Relaxed structures: Fm-3m CaF2(111) on P63/m LaBr3(10-10)

8 cells of CaF2(111) on 3 of LaBr3(10-10), with [10-1] along [1-210]; the film is strained by +3.9% and +1.9% in the plane and −2.7% along its normal. The learned potential PET-MAD placed the film on the substrate, for up to three pairs of terminations. DFT then relaxed up to 6 Å on each side of the interface, with the rest of the substrate held and the rest of the film rigid, and the same atoms of each slab alone.

The interface (54 Br, 48 Ca, 96 F and 18 La atoms), relaxed in r2SCAN+rVV10:
216
Lattice="0 7.973 0 -13.5455 0 0 0 0 51.84" pbc="T T F"
Br -12.416 4.936 6.645
Br -7.9 4.936 6.645
Br -3.385 4.936 6.645
Br -12.415 1.825 8.112
Br -7.9 1.825 8.112
Br -3.385 1.825 8.112
La -10.155 4.005 8.426
La -5.64 4.005 8.426
La -1.125 4.005 8.426
Br -10.155 7.08 8.721
Br -5.64 7.08 8.721
Br -1.125 7.08 8.721
Br -12.417 4.815 10.382
Br -7.901 4.815 10.382
Br -3.386 4.815 10.382
La -12.417 7.946 10.661
La -7.902 7.946 10.661
La -3.387 7.946 10.661
Br -10.161 2.066 10.9
Br -5.645 2.066 10.9
Br -1.13 2.066 10.9
Br -10.159 6.712 12.368
Br -5.644 6.712 12.368
Br -1.129 6.712 12.368
Br -12.417 1.261 13.559
Br -7.901 1.261 13.559
Br -3.386 1.261 13.559
Br -12.417 5.865 15.026
Br -7.901 5.865 15.026
Br -3.386 5.865 15.026
La -10.159 0 15.265
La -5.644 0 15.265
La -1.129 0 15.265
Br -10.159 3.139 15.622
Br -5.644 3.139 15.622
Br -1.129 3.139 15.622
Br -12.417 0.847 17.211
Br -7.901 0.847 17.211
Br -3.386 0.847 17.211
La -12.417 3.987 17.567
La -7.901 3.987 17.567
La -3.386 3.987 17.567
Br -10.159 6.095 17.806
Br -5.644 6.095 17.806
Br -1.129 6.095 17.806
Br -10.159 2.725 19.273
Br -5.644 2.725 19.273
Br -1.129 2.725 19.273
Br -12.417 5.248 20.464
Br -7.901 5.248 20.464
Br -3.386 5.248 20.464
Br -12.418 1.915 21.93
Br -7.896 1.919 21.923
Br -3.385 1.914 21.918
La -10.161 4.023 22.181
La -5.641 4.02 22.177
La -1.123 4.017 22.177
Br -10.16 7.168 22.418
Br -5.647 7.165 22.377
Br -1.117 7.163 22.392
Br -12.414 4.888 24.119
Br -7.903 4.891 24.117
Br -3.378 4.854 24.076
La -7.884 7.972 24.344
La -3.38 7.963 24.342
La -12.435 0 24.378
Br -10.151 2.181 24.729
Br -5.654 2.145 24.774
Br -1.118 2.154 24.77
Br -5.56 6.87 26.028
Br -1.195 6.911 26.066
Br -10.162 7.024 26.098
F -3.054 1.643 28.346
F -13.189 3.667 28.433
F -13.091 7.767 28.449
F -9.781 1.726 28.473
F -6.439 3.677 28.47
F -3.07 5.655 28.488
F -9.781 5.604 28.661
F -6.502 7.713 28.663
Ca -0.777 1.687 29.181
Ca -10.944 3.673 29.239
Ca -4.187 3.677 29.193
Ca -0.799 5.656 29.174
Ca -10.924 7.682 29.238
Ca -4.185 7.66 29.207
Ca -7.568 1.713 29.282
Ca -7.559 5.659 29.275
F -1.92 3.648 29.917
F -12.12 5.684 29.942
F -1.893 7.669 29.911
F -12.052 1.716 29.977
F -5.259 1.715 29.963
F -8.656 3.647 30.02
F -5.305 5.657 29.961
F -8.729 7.697 30.003
F -0.805 1.682 31.484
F -10.967 3.699 31.524
F -4.176 3.687 31.501
F -7.574 5.68 31.541
F -0.826 5.662 31.477
F -10.984 7.664 31.531
F -4.174 7.663 31.49
F -7.554 1.68 31.556
Ca -1.933 3.676 32.237
Ca -12.101 5.676 32.243
Ca -1.927 7.662 32.235
Ca -12.098 1.689 32.256
Ca -5.304 1.688 32.256
Ca -8.706 3.684 32.278
Ca -5.307 5.673 32.257
Ca -8.707 7.667 32.269
F -9.838 1.691 32.988
F -3.052 1.683 32.982
F -13.23 3.68 32.982
F -6.433 3.685 32.99
F -9.837 5.676 32.994
F -3.054 5.676 32.987
F -13.235 7.662 32.984
F -6.427 7.663 32.992
F -12.107 1.687 34.565
F -5.335 1.687 34.565
F -8.721 3.68 34.565
F -1.948 3.68 34.565
F -12.107 5.674 34.565
F -5.335 5.674 34.565
F -8.721 7.667 34.565
F -1.948 7.667 34.565
Ca -9.848 1.687 35.298
Ca -3.075 1.687 35.298
Ca -13.235 3.681 35.298
Ca -6.462 3.681 35.298
Ca -9.848 5.674 35.298
Ca -3.075 5.674 35.298
Ca -13.235 7.667 35.298
Ca -6.462 7.667 35.298
F -7.589 1.686 36.031
F -0.817 1.686 36.031
F -10.976 3.679 36.031
F -4.203 3.679 36.031
F -7.589 5.672 36.031
F -0.817 5.672 36.031
F -10.976 7.665 36.031
F -4.203 7.665 36.031
F -9.85 1.687 37.612
F -3.077 1.687 37.612
F -13.236 3.68 37.612
F -6.463 3.68 37.612
F -9.85 5.674 37.612
F -3.077 5.674 37.612
F -13.236 7.667 37.612
F -6.463 7.667 37.612
Ca -7.591 1.687 38.346
Ca -0.818 1.687 38.346
Ca -10.977 3.681 38.346
Ca -4.204 3.681 38.346
Ca -7.591 5.674 38.346
Ca -0.818 5.674 38.346
Ca -10.977 7.667 38.346
Ca -4.204 7.667 38.346
F -12.104 1.686 39.079
F -5.332 1.686 39.079
F -8.718 3.679 39.079
F -1.945 3.679 39.079
F -12.104 5.672 39.079
F -5.332 5.672 39.079
F -8.718 7.665 39.079
F -1.945 7.665 39.079
F -7.604 1.684 40.661
F -0.831 1.684 40.661
F -10.99 3.678 40.661
F -4.218 3.678 40.661
F -7.604 5.671 40.661
F -0.831 5.671 40.661
F -10.99 7.664 40.661
F -4.218 7.664 40.661
Ca -12.122 1.686 41.398
Ca -5.349 1.686 41.398
Ca -8.736 3.679 41.398
Ca -1.963 3.679 41.398
Ca -12.122 5.672 41.398
Ca -5.349 5.672 41.398
Ca -8.736 7.665 41.398
Ca -1.963 7.665 41.398
F -9.862 1.683 42.139
F -3.089 1.683 42.139
F -13.248 3.677 42.139
F -6.475 3.677 42.139
F -9.862 5.67 42.139
F -3.089 5.67 42.139
F -13.248 7.663 42.139
F -6.475 7.663 42.139
F -12.137 1.683 43.689
F -5.365 1.683 43.689
F -8.751 3.676 43.689
F -1.978 3.676 43.689
F -12.137 5.67 43.689
F -5.365 5.67 43.689
F -8.751 7.663 43.689
F -1.978 7.663 43.689
Ca -9.879 1.681 44.437
Ca -3.107 1.681 44.437
Ca -13.266 3.674 44.437
Ca -6.493 3.674 44.437
Ca -9.879 5.667 44.437
Ca -3.107 5.667 44.437
Ca -13.266 7.661 44.437
Ca -6.493 7.661 44.437
F -7.628 1.683 45.194
F -0.856 1.683 45.194
F -11.015 3.676 45.194
F -4.242 3.676 45.194
F -7.628 5.669 45.194
F -0.856 5.669 45.194
F -11.015 7.663 45.194
F -4.242 7.663 45.194

The strained slab of Fm-3m CaF2(111) alone (48 Ca and 96 F atoms), relaxed in r2SCAN+rVV10:
144
Lattice="0 7.973 0 -13.5455 0 0 0 0 30.24" pbc="T T F"
F -3.028 1.689 6.75
F -9.801 5.677 6.749
F -3.027 5.674 6.75
F -6.414 7.667 6.748
F -9.799 1.688 6.753
F -13.187 3.682 6.751
F -6.415 3.682 6.751
F -13.188 7.669 6.751
Ca -7.553 1.69 7.506
Ca -0.781 1.686 7.506
Ca -10.941 3.68 7.507
Ca -4.166 3.68 7.507
Ca -7.554 5.678 7.508
Ca -0.781 5.674 7.507
Ca -10.939 7.665 7.506
Ca -4.168 7.666 7.506
F -12.064 1.686 8.254
F -5.292 1.685 8.256
F -8.678 3.682 8.255
F -1.906 3.679 8.256
F -12.065 5.672 8.254
F -5.291 5.674 8.254
F -8.675 7.663 8.254
F -1.906 7.665 8.254
F -7.573 1.688 9.804
F -0.8 1.685 9.803
F -10.959 3.679 9.804
F -4.188 3.679 9.804
F -7.571 5.674 9.806
F -0.8 5.673 9.804
F -10.957 7.667 9.802
F -4.187 7.667 9.806
Ca -12.09 1.685 10.544
Ca -5.319 1.685 10.545
Ca -8.704 3.678 10.545
Ca -1.931 3.679 10.544
Ca -12.09 5.672 10.544
Ca -5.317 5.672 10.545
Ca -8.703 7.665 10.545
Ca -1.932 7.665 10.544
F -9.833 1.685 11.28
F -3.058 1.686 11.28
F -13.218 3.679 11.281
F -6.445 3.678 11.281
F -9.831 5.673 11.28
F -3.059 5.672 11.28
F -13.216 7.664 11.28
F -6.445 7.666 11.281
F -12.106 1.686 12.862
F -5.333 1.686 12.862
F -8.72 3.679 12.862
F -1.947 3.679 12.862
F -12.106 5.672 12.862
F -5.333 5.672 12.862
F -8.72 7.665 12.862
F -1.947 7.665 12.862
Ca -9.847 1.686 13.596
Ca -3.074 1.686 13.596
Ca -13.233 3.679 13.596
Ca -6.46 3.679 13.596
Ca -9.847 5.672 13.596
Ca -3.074 5.672 13.596
Ca -13.233 7.666 13.596
Ca -6.46 7.666 13.596
F -7.588 1.684 14.329
F -0.815 1.684 14.329
F -10.974 3.677 14.329
F -4.202 3.677 14.329
F -7.588 5.67 14.329
F -0.815 5.67 14.329
F -10.974 7.664 14.329
F -4.202 7.664 14.329
F -9.848 1.686 15.91
F -3.076 1.686 15.91
F -13.235 3.679 15.91
F -6.462 3.679 15.91
F -9.848 5.672 15.91
F -3.076 5.672 15.91
F -13.235 7.665 15.91
F -6.462 7.665 15.91
Ca -7.589 1.686 16.643
Ca -0.817 1.686 16.643
Ca -10.976 3.679 16.643
Ca -4.203 3.679 16.643
Ca -7.589 5.672 16.643
Ca -0.817 5.672 16.643
Ca -10.976 7.666 16.643
Ca -4.203 7.666 16.643
F -12.103 1.684 17.377
F -5.33 1.684 17.377
F -8.717 3.677 17.377
F -1.944 3.677 17.377
F -12.103 5.67 17.377
F -5.33 5.67 17.377
F -8.717 7.664 17.377
F -1.944 7.664 17.377
F -7.603 1.683 18.959
F -0.83 1.683 18.959
F -10.989 3.676 18.959
F -4.216 3.676 18.959
F -7.603 5.669 18.959
F -0.83 5.669 18.959
F -10.989 7.663 18.959
F -4.216 7.663 18.959
Ca -12.121 1.684 19.696
Ca -5.348 1.684 19.696
Ca -8.734 3.677 19.696
Ca -1.962 3.677 19.696
Ca -12.121 5.67 19.696
Ca -5.348 5.67 19.696
Ca -8.734 7.664 19.696
Ca -1.962 7.664 19.696
F -9.86 1.682 20.436
F -3.088 1.682 20.436
F -13.247 3.675 20.436
F -6.474 3.675 20.436
F -9.86 5.668 20.436
F -3.088 5.668 20.436
F -13.247 7.661 20.436
F -6.474 7.661 20.436
F -12.136 1.681 21.987
F -5.363 1.681 21.987
F -8.75 3.675 21.987
F -1.977 3.675 21.987
F -12.136 5.668 21.987
F -5.363 5.668 21.987
F -8.75 7.661 21.987
F -1.977 7.661 21.987
Ca -9.878 1.679 22.735
Ca -3.105 1.679 22.735
Ca -13.264 3.673 22.735
Ca -6.492 3.673 22.735
Ca -9.878 5.666 22.735
Ca -3.105 5.666 22.735
Ca -13.264 7.659 22.735
Ca -6.492 7.659 22.735
F -7.627 1.681 23.492
F -0.854 1.681 23.492
F -11.013 3.674 23.492
F -4.241 3.674 23.492
F -7.627 5.668 23.492
F -0.854 5.668 23.492
F -11.013 7.661 23.492
F -4.241 7.661 23.492
